Relaxed structures: amorphous SiO2/HfO2 with an oxide layer of 75% W and 25% Th

Each slab has the added oxide between SiO2 below and HfO2 above. Learned potentials melted, quenched and relaxed it. DFT then relaxed only its middle, for up to 12 steps.

A slab (Hf24O118Si24Th2W6), relaxed in r2SCAN:
174
Lattice="10.5 0 0 0 10.5 0 0 0 31" pbc="T T F"
O 0.84 8.941 5.427
O 9.098 7.178 5.67
O 5.346 7.885 5.746
O 3.725 9.862 5.69
O 8.989 4.465 5.932
O 6.382 10.398 5.881
O 1.665 0.791 5.994
O 8.192 1.866 6.087
O 4.191 5.452 6.123
O 6.791 5.821 6.147
Si 2.143 9.735 6.131
O 2.261 3.598 6.158
Si 9.937 8.491 6.206
Si 5.168 9.394 6.314
O 8.937 9.77 6.296
Si 8.383 5.905 6.416
Si 5.375 6.476 6.545
Si 7.77 0.373 6.595
Si 1.586 2.216 6.756
Si 9.028 3.075 6.784
O 0.037 2.566 6.962
Si 2.922 4.879 6.95
O 1.899 6.135 7.189
O 2.336 8.826 7.493
O 10.449 7.977 7.661
O 5.347 9.317 7.943
O 8.534 5.994 8.041
Si 1.474 7.513 7.969
O 2.355 1.893 8.143
O 5.153 6.781 8.142
O 7.542 0.557 8.19
O 8.458 3.424 8.282
O 3.437 4.273 8.381
Si 5.214 8.133 9.057
Si 2.932 2.97 9.196
Si 8.52 4.809 9.152
O 1.753 7.13 9.496
O 9.667 0.697 9.613
Si 8.038 0.649 9.685
O 3.897 8.771 9.803
O 9.928 4.809 9.985
O 1.481 9.885 9.973
O 1.727 3.606 10.089
O 4 2.263 10.172
O 7.417 4.936 10.308
O 6.063 7.626 10.345
O 7.349 1.91 10.435
O 7.644 9.861 10.613
Si 0.225 0.115 10.685
Si 2.823 9.441 10.78
Si 0.661 4.46 10.954
O 3.85 6.291 11.046
Si 2.325 6.842 10.985
O 0.945 1.316 11.42
O 1.31 5.788 11.61
Si 5.238 6.965 11.611
O 3.496 0.11 11.674
Si 3.943 1.683 11.693
O 2.297 8.265 11.79
O 9.929 9.747 11.802
Si 7.421 4.964 11.946
Si 7 1.97 12.026
Si 8.321 9.85 12.116
O 5.424 1.687 12.315
O 0.34 3.603 12.301
O 6.079 5.79 12.333
O 7.322 3.456 12.532
Si 1.245 2.308 12.623
O 2.871 2.523 12.575
O 7.904 0.819 12.741
O 8.621 5.693 12.718
O 4.927 8.076 12.727
O 7.914 8.664 13.089
O 0.817 1.619 14.011
Th 8.511 7.044 14.481
Th 4.468 9.084 14.609
O 3.212 0.561 14.834
O 0.22 7.281 15.111
O 6.261 10.328 15.303
W 1.848 1.482 15.584
O 6.295 7.813 15.611
O 2.388 3.071 15.684
O 2.895 7.787 15.726
O 0.983 9.847 15.866
O 8.641 8.773 16.14
O 8.54 5.562 16.305
W 1.215 8.16 16.331
O 10.477 1.698 16.438
W 6.997 9.257 16.595
O 4.54 9.697 16.983
O 7.818 0.458 17.364
O 2.406 1.078 17.443
O 8.301 2.989 17.395
W 9.429 1.183 17.775
W 8.287 4.698 17.831
O 0.39 7.624 17.904
O 2.354 8.996 18.171
O 6.621 8.736 18.31
O 10.269 10.224 18.331
W 3.592 10.437 18.259
O 6.662 5.173 18.391
O 4.814 1.311 18.669
O 9.677 5.011 18.951
O 9.738 2.116 19.325
Hf 0.861 8.74 19.64
O 4.341 9.679 19.882
O 2.112 0.151 20.056
O 4.652 3.621 20.129
O 2.077 6.932 20.084
O 4.821 6.951 20.137
O 7.257 3.422 20.182
O 7.005 0.087 20.309
Hf 5.854 1.889 20.268
O 1.617 3.484 20.316
O 7.318 6.895 20.274
Hf 6.105 8.598 20.33
Hf 5.892 5.251 20.435
Hf 0.745 5.448 20.399
Hf 0.741 1.546 20.643
O 10.165 7.337 20.642
O 10.177 10.115 20.858
O 4.44 1.607 21.649
Hf 3.265 3.512 21.646
Hf 8.457 0.126 21.728
O 9.733 5.029 21.7
Hf 8.595 6.833 21.729
Hf 3.409 7.023 21.669
Hf 3.41 10.278 21.722
Hf 8.463 3.446 21.779
O 9.718 1.879 21.946
O 4.451 5.234 21.972
O 4.738 8.707 22.044
O 1.942 5.301 22.13
O 2.071 8.738 22.088
O 7.603 8.724 22.068
O 1.995 1.703 22.219
O 7.168 1.791 22.202
O 7.194 5.186 22.167
O 3.142 3.482 23.839
O 8.39 3.493 23.831
O 3.144 6.987 23.837
O 8.394 6.979 23.83
O 3.14 10.484 23.838
O 8.388 10.48 23.83
O 0.616 3.486 24.025
O 5.864 3.486 24.025
O 0.619 6.987 24.03
O 5.867 6.984 24.023
O 0.614 10.486 24.024
O 5.863 10.486 24.026
Hf 1.733 1.735 24.321
Hf 6.98 1.736 24.313
Hf 1.736 5.235 24.321
Hf 6.987 5.235 24.316
Hf 1.735 8.736 24.323
Hf 6.982 8.735 24.313
Hf 4.402 3.483 25.421
Hf 9.649 3.485 25.414
Hf 4.404 6.983 25.419
Hf 9.648 6.983 25.416
Hf 4.398 10.483 25.421
Hf 9.647 10.483 25.414
O 0.297 1.735 25.843
O 3.107 1.734 25.793
O 5.55 1.735 25.845
O 8.357 1.736 25.779
O 0.301 5.233 25.845
O 3.112 5.237 25.791
O 5.554 5.234 25.843
O 8.36 5.237 25.791
O 0.299 8.736 25.846
O 3.11 8.736 25.794
O 5.552 8.733 25.842
O 8.358 8.732 25.782

A slab (Hf24O118Si24Th2W6), relaxed in r2SCAN:
174
Lattice="10.5 0 0 0 10.5 0 0 0 31" pbc="T T F"
O 9.739 0.756 5.366
O 1.187 9.284 5.496
O 9.006 8.667 5.694
O 8.738 3.546 5.793
O 8.251 6.157 5.778
Si 10.173 9.781 5.952
O 3.973 8.956 6.095
O 6.047 0.08 6.211
O 2.245 6.961 6.153
Si 9.345 2.083 6.277
O 5.645 2.652 6.303
O 3.972 4.904 6.302
O 6.487 8.022 6.364
Si 2.411 8.58 6.368
Si 8.047 7.609 6.491
Si 8.325 4.835 6.715
O 3.032 2.526 6.821
Si 5.438 9.182 6.771
O 0.265 2.458 6.943
Si 4.377 3.445 6.934
Si 6.451 1.424 7.015
O 8.058 1.578 7.137
Si 2.793 5.747 7.081
Si 1.647 2.975 7.575
O 1.712 4.614 7.553
O 6.914 4.845 7.561
O 10.213 9.863 7.573
O 9.506 5.06 7.827
O 2.159 9.079 7.904
O 8.411 7.379 8.1
O 3.34 6.514 8.394
O 5.422 9.258 8.414
O 5.941 1.275 8.548
O 4.755 3.789 8.495
O 0.404 7.352 8.497
Si 0.667 8.96 8.517
Si 9.608 6.411 8.726
Si 6.05 4.673 8.943
O 1.731 2.239 9.004
Si 5.737 10.48 9.494
O 5.517 6.091 9.67
Si 4.127 6.843 9.707
O 0.699 9.56 9.944
O 6.963 3.919 9.986
O 9.649 5.935 10.263
O 7.093 10.159 10.319
O 4.449 0.265 10.421
Si 1.628 2.54 10.614
O 0.88 3.957 10.848
O 3.501 7.63 10.896
O 3.17 2.615 11.086
O 8.187 1.932 11.194
O 0.995 1.229 11.351
Si 7.028 3.083 11.394
Si 0.16 5.329 11.443
Si 0.543 10.18 11.4
Si 8.006 0.34 11.512
Si 4.258 1.495 11.511
O 5.652 2.26 11.558
O 1.327 6.496 11.588
O 9.459 10.126 11.683
Si 2.264 7.673 12.142
O 1.52 9.14 12.246
O 7.228 4.109 12.566
O 9.932 5.069 12.809
O 7.243 0.125 12.899
O 3.819 0.815 12.884
O 3.025 7.322 13.499
O 1.772 1.938 14.213
Th 8.42 4.391 14.407
O 5.468 7.467 14.526
W 3.055 0.728 14.631
O 7.508 2.099 14.56
W 7.909 0.378 14.69
O 9.652 0.426 14.719
O 7.648 8.956 14.691
O 3.756 9.469 14.722
Si 3.917 7.862 14.795
O 7.806 6.393 15.157
O 10.011 3.013 15.299
Si 6.897 7.677 15.28
O 4.171 1.602 15.665
O 1.695 0.123 15.786
W 0.531 1.71 16.024
O 3.524 7.314 16.238
O 7.211 0.21 16.436
O 7.085 4.087 16.365
O 1.627 2.739 16.93
O 6.547 8.146 16.9
O 3.865 4.482 17.033
O 10.081 1.073 17.379
Th 3.78 2.514 17.845
Hf 3.83 6.2 17.857
W 6.808 9.641 17.965
W 7.173 4.123 18.114
O 5.394 0.237 18.261
O 8.533 5.386 18.425
O 2.324 0.537 18.517
O 8.482 2.795 18.504
O 5.843 2.908 18.524
O 2.009 6.077 18.514
O 8.479 9.905 18.543
O 5.86 5.584 18.556
Hf 9.209 1.197 19.352
O 6.428 9.031 19.776
O 0.616 1.812 19.9
O 4.017 6.924 20.005
O 3.807 1.728 20.096
O 3.685 4.388 20.128
O 0.564 9.78 20.136
W 2.016 0.439 20.237
O 0.363 4.358 20.205
O 7.279 1.145 20.261
O 7.209 4.189 20.332
Hf 9.081 5.415 20.335
O 3.608 9.741 20.31
Hf 1.948 5.671 20.407
Hf 5.4 0.443 20.454
Hf 5.632 5.702 20.639
O 10.405 6.884 20.602
O 7.564 6.693 20.816
O 9.198 1.844 21.482
Hf 7.366 2.751 21.717
Hf 0.378 2.975 21.673
Hf 3.79 3.075 21.697
Hf 3.763 8.24 21.668
Hf 7.141 8.404 21.69
Hf 0.368 8.468 21.697
O 2.087 1.724 21.794
O 2.079 7.153 21.799
O 5.511 1.88 21.922
O 5.477 7.176 22.052
O 8.982 9.218 22.091
O 5.54 9.702 22.133
O 2.055 4.313 22.183
O 9.055 4.317 22.16
O 5.42 4.398 22.19
O 2.03 9.643 22.186
O 0.254 3.164 23.821
O 3.779 3.165 23.824
O 7.266 3.163 23.827
O 0.269 8.415 23.819
O 3.788 8.417 23.817
O 7.278 8.414 23.822
O 0.269 0.443 24.012
O 3.774 0.444 24.011
O 7.272 0.444 24.019
O 0.271 5.69 24.019
O 3.776 5.692 24.02
O 7.272 5.693 24.025
Hf 2.021 4.584 24.304
Hf 5.524 4.579 24.313
Hf 9.018 4.578 24.31
Hf 2.023 9.834 24.297
Hf 5.525 9.829 24.301
Hf 9.02 9.829 24.303
Hf 0.266 1.916 25.404
Hf 3.77 1.915 25.405
Hf 7.268 1.916 25.412
Hf 0.275 7.168 25.405
Hf 3.779 7.17 25.405
Hf 7.277 7.17 25.412
O 2.019 0.775 25.822
O 5.516 0.769 25.828
O 9.021 0.77 25.83
O 2.013 3.214 25.771
O 5.518 3.212 25.79
O 9.012 3.213 25.788
O 2.025 6.028 25.828
O 5.524 6.024 25.837
O 9.027 6.022 25.834
O 2.029 8.468 25.768
O 5.529 8.466 25.78
O 9.025 8.465 25.782

A slab (Hf24O118Si24Th2W6), relaxed in r2SCAN:
174
Lattice="10.5 0 0 0 10.5 0 0 0 30" pbc="T T F"
O 8.508 2.124 5.124
O 8 7.351 5.134
O 0.157 7.94 5.091
O 2.84 7.321 5.174
O 0.565 1.267 5.278
O 5.411 6.386 5.339
O 2.162 9.77 5.288
O 5.884 2.443 5.363
O 3.276 1.653 5.494
O 7.429 4.682 5.492
O 9.048 9.944 5.489
Si 1.643 8.293 5.671
Si 9.2 8.319 5.74
Si 9.534 1 5.756
Si 7.337 3.072 5.797
Si 6.974 6.236 5.81
Si 1.981 0.748 5.903
Si 3.934 6.487 6.033
Si 4.66 1.943 6.313
O 3.195 5.057 6.258
O 4.979 0.571 7.129
O 9.196 7.953 7.343
O 1.437 8.235 7.268
O 9.583 1.3 7.36
O 7.467 2.858 7.405
O 4.41 3.12 7.402
O 7.012 6.582 7.411
O 1.915 0.639 7.549
Si 3.121 4.091 7.546
O 4.149 7.168 7.475
O 1.792 3.168 7.678
O 7.395 0.229 7.975
Si 8.22 1.629 8.163
Si 5.835 0.018 8.382
Si 8.152 7.243 8.372
Si 1.863 1.843 8.64
O 5.392 9.037 8.778
O 3.215 4.924 8.944
Si 4.411 7.762 8.928
Si 1.46 8.111 8.926
O 8.913 5.967 8.979
O 0.943 6.609 9.272
O 2.979 8.277 9.445
O 3.215 1.895 9.535
O 5.647 1.073 9.606
O 8.5 2.067 9.639
O 0.054 4.114 9.555
O 7.662 8.126 9.633
O 0.716 1.673 9.734
Si 10.257 5.67 9.785
O 4.991 6.558 9.883
O 5.182 3.732 10.01
O 0.634 9.063 10.006
Si 4.3 5.099 10.145
Si 4.648 2.193 10.181
Si 0.495 2.997 10.628
Si 8.318 2.681 11.089
O 7.819 4.216 11.07
O 1.834 3.515 11.322
Si 7.649 8.261 11.282
O 9.941 5.798 11.386
O 9.057 8.988 11.623
Si 0.161 9.141 11.583
O 9.833 2.671 11.715
O 3.734 5.119 11.693
O 7.343 1.68 11.836
O 4.645 2.013 11.81
O 7.583 6.75 11.902
Si 8.464 5.417 11.965
O 6.433 9.044 11.97
O 3.783 9.228 12.171
O 0.512 0.075 12.353
O 0.815 7.988 12.549
Si 6.007 1.891 12.699
W 2.56 4.287 12.925
W 5.012 9.443 13.326
O 6.269 3.287 13.465
O 8.53 4.799 13.461
O 1.647 5.634 13.49
O 5.886 0.605 13.618
O 1.439 2.74 13.586
W 0.461 1.235 13.842
O 9.379 1.661 14.323
O 3.637 3.914 14.282
W 0.552 7.595 14.419
O 5.483 7.965 14.356
W 7.188 4.291 14.734
O 6.389 5.806 14.736
O 9.869 8.793 14.686
O 3.908 10.022 14.677
O 1.221 0.47 15.24
O 10.357 6.187 15.344
O 1.919 8.152 15.389
O 6.085 3.468 16.03
O 8.501 4.252 16.064
W 5.701 7.311 16.148
O 1.199 3.487 16.332
Th 3.264 3.981 16.733
O 4.635 5.981 16.674
Th 2.944 10.022 16.665
O 7.315 7.226 16.818
O 4.885 8.742 16.816
Hf 10.433 4.825 16.918
O 3.66 1.588 17.269
O 1.628 5.845 17.509
Hf 7.311 3.338 17.646
O 7.861 1.473 17.79
O 9.427 3.42 18.611
O 6.955 5.107 18.608
O 9.807 5.795 18.646
O 2.345 8.674 18.566
O 3.008 3.573 18.871
O 9.697 8.186 18.915
O 5.886 2.891 19.016
Hf 0.968 7.138 18.964
O 6.36 7.945 19.055
Hf 7.968 6.85 19.165
Hf 4.11 1.773 19.323
Hf 8.835 1.555 19.471
O 4.854 10.409 19.5
O 10.39 0.427 19.62
O 2.565 0.827 20.12
O 7.873 0.049 20.376
O 1.208 5.771 20.397
Hf 6.22 9.262 20.441
Hf 2.891 9.46 20.436
Hf 6.163 4.387 20.466
Hf 9.828 4.434 20.471
O 4.533 5.457 20.457
Hf 9.666 9.376 20.538
Hf 2.781 4.48 20.629
O 8.057 5.527 20.749
O 8.229 2.934 20.908
O 1.063 8.43 20.872
O 4.428 2.933 21.041
O 0.952 3.27 20.991
O 8.042 8.107 20.988
O 4.472 8.366 21.072
O 2.773 4.188 22.643
O 6.27 4.194 22.64
O 9.771 4.189 22.638
O 2.774 9.436 22.642
O 6.271 9.444 22.638
O 9.768 9.439 22.639
O 2.771 1.659 22.834
O 6.27 1.667 22.832
O 9.772 1.662 22.834
O 2.771 6.909 22.836
O 6.271 6.917 22.839
O 9.771 6.911 22.829
Hf 1.022 2.776 23.124
Hf 4.52 2.779 23.124
Hf 8.021 2.78 23.121
Hf 1.021 8.025 23.121
Hf 4.519 8.028 23.126
Hf 8.022 8.03 23.122
Hf 2.77 0.19 24.226
Hf 6.27 0.193 24.223
Hf 9.769 0.191 24.224
Hf 2.77 5.439 24.227
Hf 6.27 5.443 24.227
Hf 9.77 5.442 24.221
O 4.52 1.339 24.65
O 8.02 1.34 24.648
O 1.021 4.146 24.595
O 4.522 4.147 24.599
O 8.021 4.148 24.595
O 8.024 6.59 24.649
O 1.019 9.395 24.593
O 4.522 9.397 24.599
O 8.021 9.398 24.597
O 1.02 1.337 24.653
O 1.018 6.588 24.65
O 4.519 6.589 24.654

A slab (Hf24O118Si24Th2W6), relaxed in r2SCAN:
174
Lattice="10.5 0 0 0 10.5 0 0 0 31" pbc="T T F"
O 2.934 7.616 5.324
O 2.021 5.082 5.477
O 2.283 10.496 5.692
O 10.009 3.853 5.843
O 4.697 5.555 5.882
Si 3.159 6.142 6.008
O 1.854 2.555 6.097
O 7.084 4.106 6.098
Si 2.674 8.983 6.206
Si 1.091 3.98 6.276
O 6.705 0.15 6.456
Si 2.622 1.268 6.676
O 4.266 1.364 6.663
Si 8.585 3.684 6.689
O 9.384 10.019 6.653
Si 6.032 5.204 6.772
O 4.204 9.258 6.783
O 8.49 2.088 7.033
O 6.965 6.523 7.025
O 1.292 8.655 7.037
Si 5.177 0.056 7.063
Si 8.154 0.487 7.184
O 9.471 7.399 7.256
Si 10.236 8.835 7.448
O 2.877 6.383 7.595
O 1.141 4.42 7.842
O 8.774 4.814 7.87
Si 8.352 6.4 7.888
O 2.164 1.002 8.236
O 5.543 4.683 8.246
O 5.476 10.496 8.626
Si 2.068 5.465 8.658
O 8.065 0.122 8.762
O 10.206 9.215 9.029
O 8.104 6.572 9.465
O 3.302 4.974 9.587
O 9.925 1.446 9.732
Si 4.906 4.915 9.688
Si 9.363 10.451 9.741
Si 2.303 1.415 9.844
O 0.941 5.843 9.814
O 6.488 8.489 9.765
O 1.629 2.839 10.02
Si 5.43 9.672 9.989
O 3.946 9.094 10.239
O 5.528 6.22 10.37
Si 6.884 7.088 10.399
O 1.774 0.063 10.604
O 3.804 1.592 10.557
Th 10.083 3.448 10.579
O 5.369 3.663 10.559
O 1.748 7.93 10.93
Si 2.602 9.271 11.122
Si 1.052 6.564 11.31
O 9.004 10.024 11.254
O 5.968 10.453 11.28
Si 4.487 2.721 11.512
O 10.035 6.751 11.807
O 7.423 7.119 11.898
O 8.345 3.86 11.965
O 3.444 3.594 12.343
O 0.32 2.597 12.362
O 1.785 5.582 12.365
O 5.66 2.186 12.55
Si 6.024 0.597 12.743
O 2.919 9.275 12.689
Si 8.787 7.148 12.772
Si 8.942 10.171 12.874
O 7.554 0.488 13.279
Si 2.596 4.526 13.343
O 8.879 8.636 13.399
O 2.377 1.198 13.516
O 10.193 0.387 13.564
O 4.888 0.048 13.725
Si 3.258 10.387 13.809
Th 7.691 3.871 13.959
O 8.648 6.094 13.972
W 0.63 2.001 14.147
O 1.602 3.67 14.286
O 3.653 5.301 14.294
O 9.518 2.727 14.709
O 6.327 5.793 14.7
O 2.926 9.808 15.275
O 5.729 3.278 15.595
O 1.085 1.299 15.79
W 4.701 5.725 15.815
O 9.736 7.627 15.841
Hf 7.737 6.694 15.924
O 4.331 7.365 15.975
O 8.726 4.816 16.228
O 5.977 0.546 16.32
O 6.94 8.311 16.635
Hf 2.392 0.144 16.894
O 3.632 1.817 16.922
W 5.416 2.139 16.989
O 3.637 4.967 17.064
O 6.288 5.735 17.15
O 1.465 6.475 17.234
O 7.623 2.335 17.27
W 0.187 7.689 17.323
W 8.837 3.575 17.58
O 0.896 9.356 17.568
O 10.383 2.884 17.849
Hf 5.986 9.618 17.798
O 3.867 9.533 17.891
O 5.393 3.453 18.396
O 9.457 7.053 18.427
O 8.028 10.07 18.47
O 5.513 1.07 18.748
Hf 2.715 5.634 18.823
O 8.338 4.533 19.044
Hf 6.161 5.267 19.194
O 4.537 6.266 19.323
O 2.31 7.569 19.62
O 2.926 3.781 19.693
O 5.646 8.914 19.716
O 0.806 5.248 19.771
O 2.964 0.674 19.933
Hf 3.533 9.171 19.921
W 8.65 0.183 20.014
Hf 4.464 2.374 20.035
O 10.425 0.256 20.188
O 8.103 1.793 20.24
O 7.298 6.675 20.203
Hf 9.42 6.001 20.394
O 5.78 4.049 20.841
O 10.1 7.753 20.862
Hf 1.677 4.126 21.41
Hf 6.349 7.982 21.446
O 1.895 9.318 21.39
O 7.721 9.841 21.408
Hf 1.528 0.78 21.515
Hf 1.47 7.358 21.529
O 2.918 5.755 21.632
O 5.303 1.585 21.683
O 2.923 2.409 21.767
O 4.334 8.636 21.79
O 0.298 2.421 21.974
O 8.447 5.072 21.957
O 0.328 5.632 22.107
Hf 6.699 4.394 22.607
O 5.755 6.353 22.672
Hf 6.673 0.664 22.763
O 8.172 7.618 23.023
O 7.547 2.572 23.056
O 2.67 0.336 23.305
O 6.197 9.027 23.306
O 0.181 0.311 23.428
O 2.306 4.191 23.43
O 2.524 7.451 23.444
Hf 3.882 2.199 23.567
Hf 9.488 2.056 23.719
O 4.93 4.018 23.719
Hf 3.824 5.812 23.744
Hf 9.521 5.879 23.684
O 0.067 7.669 23.682
Hf 4.113 9.236 23.753
O 10.176 3.975 23.923
O 5.109 0.66 23.991
O 8.18 0.472 24.087
Hf 9.183 9.179 24.089
O 7.612 5.392 24.464
Hf 6.738 7.256 24.543
O 4.743 7.402 24.804
Hf 1.489 0.409 25.017
Hf 1.313 4.024 25.124
Hf 1.427 7.562 25.143
O 2.701 2.241 25.229
O 0.197 2.059 25.411
O 2.782 9.287 25.383
O 2.693 5.666 25.452
O 0.217 5.85 25.464
O 8.014 8.382 25.494
O 0.255 9.319 25.568

A slab (Hf24O118Si24Th2W6), relaxed in r2SCAN:
174
Lattice="10.5 0 0 0 10.5 0 0 0 31" pbc="T T F"
O 0.076 7.246 5.415
O 2.615 6.814 5.59
O 7.717 6.801 5.944
O 3.907 4.44 5.995
O 5.443 2.107 6.081
O 6.523 4.466 6.132
O 1.752 9.341 6.056
O 3.986 0.092 6.241
O 5.176 6.732 6.233
Si 1.427 7.761 6.166
Si 9.23 7.217 6.344
Si 3.738 6.014 6.423
O 6.92 10.473 6.427
O 9.103 8.836 6.529
Si 5.208 3.607 6.558
Si 6.545 5.991 6.7
Si 5.449 0.635 6.76
Si 2.524 10.424 6.988
O 1.488 1.186 7.214
Si 8.323 10.082 7.197
O 9.348 0.839 7.399
O 10.342 3.313 7.428
O 9.539 5.99 7.388
O 1.266 7.563 7.783
Si 0.108 1.765 7.908
O 3.376 6.123 8.008
O 5.057 3.62 8.174
Si 10.142 4.735 8.208
O 5.37 0.556 8.38
O 6.45 5.825 8.35
O 2.964 9.984 8.507
O 7.96 9.428 8.624
O 1.083 5.178 8.819
Si 2.001 6.512 8.779
Si 5.653 4.68 9.238
O 9.068 4.578 9.345
Si 4.172 0.146 9.386
O 0.144 1.596 9.512
Si 6.896 9.512 9.948
O 5.23 9.491 10.019
O 6.737 3.725 10.051
O 4.725 5.399 10.312
O 2.18 7.07 10.287
O 3.472 0.989 10.559
Si 8.219 4.099 10.581
O 7.345 0.393 10.738
O 7.311 8.21 10.836
Si 10.295 1.816 11.065
O 9.167 2.953 11.237
O 3.693 3.334 11.375
O 8.02 5.278 11.639
Si 2.948 1.977 11.747
Si 4.318 4.762 11.749
O 1.271 2.028 11.751
Si 2.479 7.032 11.898
O 9.646 0.604 11.971
Si 7.98 0.482 12.227
O 3.131 5.625 12.339
O 3.534 8.198 12.267
Si 7.79 8.114 12.385
O 9.378 7.877 12.456
O 5.594 4.712 12.727
O 1.205 7.092 12.879
Si 7.084 5.343 12.962
O 7.598 9.622 13.008
O 7.443 1.764 13.077
O 6.978 6.949 13.211
O 3.176 1.638 13.281
Si 3.691 8.936 13.713
O 4.875 10.018 13.776
O 7.77 4.309 14.001
O 2.246 9.619 14.025
W 10.415 7.792 14.086
Si 8.17 2.746 14.223
Th 0.884 0.876 14.279
O 9.737 2.449 14.255
O 10.061 9.514 14.48
O 9.25 6.789 14.822
O 4.043 7.772 14.888
Th 4.784 1.299 15.076
O 7.304 2.3 15.537
O 4.34 3.646 15.699
O 1.098 7.516 15.662
O 2.543 1.653 15.853
O 4.04 9.906 16.309
O 0.223 0.892 16.562
W 4.044 8.204 16.711
O 3.954 6.038 16.988
O 5.664 1.323 17.154
O 8.227 0.241 17.265
W 4.158 4.317 17.313
O 10.435 5.634 17.304
W 7.457 1.734 17.425
W 0.566 7.197 17.433
W 1.589 1.518 17.492
O 2.486 8.138 17.712
O 5.521 8.204 17.667
O 8.862 2.945 17.807
O 2.575 3.362 17.822
O 9.669 8.247 17.766
O 5.775 3.884 17.936
O 2.386 0.173 18.154
O 0.789 2.027 19.198
O 0.979 7.064 19.346
O 7.156 1.874 19.36
O 3.994 4.666 19.584
O 7.546 7.297 19.6
Hf 9.352 3.435 19.713
O 4.082 7.347 19.708
O 7.539 9.798 19.709
O 4.075 2.166 19.767
O 0.578 4.472 19.784
O 7.598 4.45 19.845
Hf 9.166 8.619 19.806
O 0.533 9.648 19.798
O 4.154 9.814 19.785
Hf 5.824 8.483 19.931
Hf 2.352 3.333 20.044
Hf 5.764 3.341 20.042
Hf 2.432 8.593 19.966
O 9.328 1.859 20.974
Hf 0.542 0.62 21.168
Hf 4.09 0.722 21.204
Hf 7.515 0.687 21.177
Hf 0.602 5.95 21.187
Hf 4.072 6.029 21.206
Hf 7.632 5.973 21.168
O 9.457 7.162 21.2
O 2.2 1.858 21.405
O 5.875 1.895 21.512
O 5.855 7.119 21.451
O 2.287 7.179 21.471
O 2.376 4.625 21.642
O 5.74 4.627 21.625
O 9.365 4.64 21.64
O 5.854 9.848 21.636
O 2.334 9.879 21.632
O 9.267 9.892 21.637
O 0.578 0.517 23.317
O 4.069 0.516 23.317
O 7.575 0.512 23.315
O 0.581 5.764 23.298
O 4.064 5.764 23.3
O 7.575 5.758 23.296
O 0.576 3.235 23.51
O 4.076 3.235 23.51
O 7.576 3.23 23.501
O 0.579 8.489 23.5
O 4.075 8.489 23.5
O 7.576 8.485 23.494
Hf 5.827 4.346 23.784
Hf 9.326 4.346 23.784
Hf 2.326 4.352 23.789
Hf 2.326 9.608 23.798
Hf 5.827 9.602 23.793
Hf 9.328 9.602 23.793
Hf 0.576 1.765 24.905
Hf 4.076 1.766 24.904
Hf 7.576 1.763 24.901
Hf 0.578 7.012 24.885
Hf 4.074 7.013 24.886
Hf 7.577 7.011 24.88
O 2.325 0.469 25.28
O 5.827 0.467 25.27
O 9.326 0.465 25.273
O 2.326 2.914 25.323
O 5.829 2.912 25.323
O 9.323 2.91 25.322
O 2.325 5.719 25.264
O 5.824 5.718 25.251
O 9.328 5.715 25.252
O 2.326 8.162 25.317
O 5.828 8.158 25.312
O 9.325 8.155 25.31
